Relaxed structures from a DFT study of an adatom of Au on free-standing monolayer 2H-MoSe2

They can include metastable forms and reference structures, such as a clean host or a free molecule. Learned potentials proposed many of the starting structures, and made any amorphous part.

A slab (AuMo36Se72, net moment 1 μB), relaxed in rev-vdW-DF2:
109
Lattice="19.8217 0 0 -9.9108 17.1661 0 0 0 19" pbc="T T F"
Se 0.001 1.902 6.777
Se 3.305 1.91 6.767
Se 6.608 1.907 6.765
Se 9.912 1.906 6.763
Se 13.216 1.907 6.765
Se 16.519 1.911 6.767
Se -1.651 4.766 6.773
Se 1.65 4.765 6.772
Se 4.954 4.769 6.765
Se 8.259 4.768 6.763
Se 11.564 4.769 6.763
Se 14.868 4.77 6.766
Se -3.304 7.63 6.77
Se -0.001 7.629 6.771
Se 3.302 7.629 6.769
Se 6.605 7.629 6.765
Se 9.911 7.63 6.765
Se 13.216 7.63 6.767
Se -4.958 10.494 6.774
Se -1.654 10.491 6.772
Se 1.651 10.49 6.771
Se 4.956 10.492 6.771
Se 8.256 10.488 6.766
Se 11.564 10.489 6.767
Se -6.612 13.354 6.778
Se -3.307 13.352 6.773
Se 0 13.35 6.77
Se 3.306 13.351 6.771
Se 6.611 13.354 6.775
Se 9.911 13.353 6.78
Se -8.26 16.211 6.78
Se -4.952 16.211 6.767
Se -1.651 16.21 6.766
Se 1.651 16.211 6.765
Se 4.954 16.211 6.766
Se 8.261 16.212 6.78
Mo 3.315 0.006 8.436
Mo 6.611 0 8.439
Mo 9.912 0 8.437
Mo 13.212 0 8.438
Mo 16.508 0.006 8.435
Mo -1.651 2.858 8.447
Mo 1.653 2.858 8.446
Mo 4.958 2.864 8.438
Mo 8.261 2.861 8.435
Mo 11.563 2.861 8.435
Mo 14.866 2.864 8.438
Mo -3.304 5.722 8.442
Mo 0 5.722 8.444
Mo 3.304 5.721 8.441
Mo 6.607 5.721 8.437
Mo 9.911 5.721 8.435
Mo 13.215 5.723 8.438
Mo -4.956 8.583 8.443
Mo -1.653 8.583 8.444
Mo 1.651 8.583 8.443
Mo 4.955 8.582 8.441
Mo 8.256 8.58 8.438
Mo 11.563 8.581 8.439
Mo -3.305 11.445 8.445
Mo -0.001 11.444 8.443
Mo 3.303 11.444 8.443
Mo 6.608 11.445 8.445
Mo 9.909 11.432 8.435
Mo 13.211 11.446 8.448
Mo -4.958 14.307 8.447
Mo -1.652 14.306 8.442
Mo 1.652 14.306 8.441
Mo 4.958 14.306 8.445
Mo 0.001 -0.001 8.458
Mo -8.261 14.306 8.458
Mo 8.259 14.306 8.457
Se 0.001 1.912 10.126
Se 3.311 1.91 10.115
Se 6.611 1.909 10.109
Se 9.912 1.908 10.108
Se 13.213 1.909 10.109
Se 16.514 1.91 10.115
Se -1.653 4.769 10.116
Se 1.654 4.769 10.116
Se 4.958 4.769 10.112
Se 8.26 4.768 10.108
Se 11.562 4.768 10.108
Se 14.864 4.769 10.113
Se -3.305 7.629 10.115
Se -0.001 7.63 10.116
Se 3.304 7.629 10.114
Se 6.607 7.626 10.112
Se 9.91 7.626 10.109
Se 13.213 7.627 10.113
Se -4.957 10.489 10.117
Se -1.652 10.491 10.117
Se 1.651 10.49 10.116
Se 4.955 10.488 10.115
Se 8.257 10.483 10.114
Se 11.561 10.484 10.115
Se -6.604 13.35 10.127
Se 6.603 13.348 10.125
Se -3.302 13.353 10.117
Se 0 13.352 10.114
Se 3.302 13.352 10.115
Se 9.91 13.353 10.128
Se -8.258 16.213 10.128
Se -4.949 16.216 10.115
Se -1.649 16.214 10.112
Se 1.651 16.214 10.112
Se 4.951 16.215 10.114
Se 8.262 16.211 10.128
Au 9.906 15.245 12.237

A slab (AuMo36Se72, charge -1), relaxed in rev-vdW-DF2:
109
Lattice="19.8217 0 0 -9.9108 17.1661 0 0 0 19" pbc="T T F"
Se 0.001 1.89 6.733
Se 3.298 1.909 6.707
Se 6.604 1.905 6.706
Se 9.911 1.904 6.704
Se 13.218 1.905 6.706
Se 16.525 1.909 6.708
Se -1.647 4.763 6.72
Se 1.647 4.763 6.721
Se 4.95 4.771 6.709
Se 8.257 4.769 6.704
Se 11.565 4.769 6.703
Se 14.872 4.77 6.708
Se -3.3 7.631 6.715
Se 0 7.629 6.719
Se 3.3 7.631 6.716
Se 6.602 7.632 6.708
Se 9.911 7.633 6.704
Se 13.219 7.632 6.707
Se -4.958 10.497 6.718
Se -1.652 10.49 6.719
Se 1.652 10.49 6.719
Se 4.957 10.497 6.719
Se 8.254 10.494 6.705
Se 11.567 10.495 6.705
Se 0 13.348 6.715
Se -6.623 13.361 6.731
Se -3.31 13.35 6.718
Se 3.31 13.35 6.719
Se 6.623 13.361 6.732
Se 9.91 13.369 6.728
Se -8.274 16.204 6.73
Se -4.957 16.207 6.707
Se -1.652 16.207 6.708
Se 1.653 16.207 6.708
Se 4.957 16.207 6.707
Se 8.274 16.204 6.73
Mo 3.306 0.001 8.366
Mo 16.517 0.001 8.367
Mo 1.654 2.856 8.393
Mo 4.954 2.863 8.378
Mo 8.259 2.861 8.374
Mo 11.563 2.861 8.374
Mo 14.868 2.863 8.378
Mo 18.168 2.857 8.393
Mo -3.302 5.722 8.386
Mo 0 5.723 8.392
Mo 3.303 5.722 8.386
Mo 6.606 5.723 8.378
Mo 9.911 5.722 8.373
Mo 13.216 5.723 8.377
Mo -4.955 8.584 8.384
Mo -1.651 8.583 8.39
Mo 1.651 8.583 8.391
Mo 4.955 8.584 8.385
Mo 8.257 8.583 8.376
Mo 11.565 8.584 8.376
Mo -3.303 11.444 8.39
Mo 0 11.443 8.39
Mo 3.302 11.443 8.391
Mo 6.612 11.444 8.391
Mo 9.91 11.442 8.364
Mo 13.209 11.444 8.391
Mo -4.959 14.309 8.392
Mo -1.652 14.304 8.385
Mo 1.652 14.304 8.385
Mo 4.958 14.309 8.392
Mo 8.271 14.312 8.424
Mo 11.551 14.311 8.423
Mo -3.303 17.163 8.378
Mo 0 17.164 8.378
Mo 3.303 17.164 8.378
Mo 9.91 17.153 8.424
Se 6.607 1.907 10.046
Se 9.911 1.909 10.047
Se 13.215 1.907 10.046
Se 8.261 4.768 10.047
Se 11.562 4.768 10.046
Se 9.911 7.63 10.045
Se 0 1.911 10.08
Se 3.309 1.899 10.057
Se 16.514 1.9 10.057
Se -1.654 4.766 10.061
Se 1.654 4.766 10.062
Se 4.957 4.766 10.054
Se 14.865 4.766 10.053
Se -3.306 7.629 10.058
Se -0.001 7.63 10.064
Se 3.305 7.628 10.059
Se 6.61 7.629 10.052
Se 13.211 7.63 10.051
Se -4.959 10.49 10.059
Se -1.652 10.491 10.063
Se 1.651 10.49 10.064
Se 4.959 10.49 10.06
Se 8.268 10.49 10.055
Se 11.553 10.49 10.054
Se -6.604 13.349 10.078
Se 6.604 13.349 10.078
Se -3.305 13.354 10.06
Se 0 13.353 10.059
Se 3.305 13.354 10.06
Se 9.911 13.352 10.107
Se -8.259 16.211 10.107
Se -4.96 16.22 10.056
Se -1.653 16.214 10.053
Se 1.653 16.214 10.053
Se 4.96 16.22 10.057
Se 8.26 16.211 10.108
Au 9.91 15.253 12.297
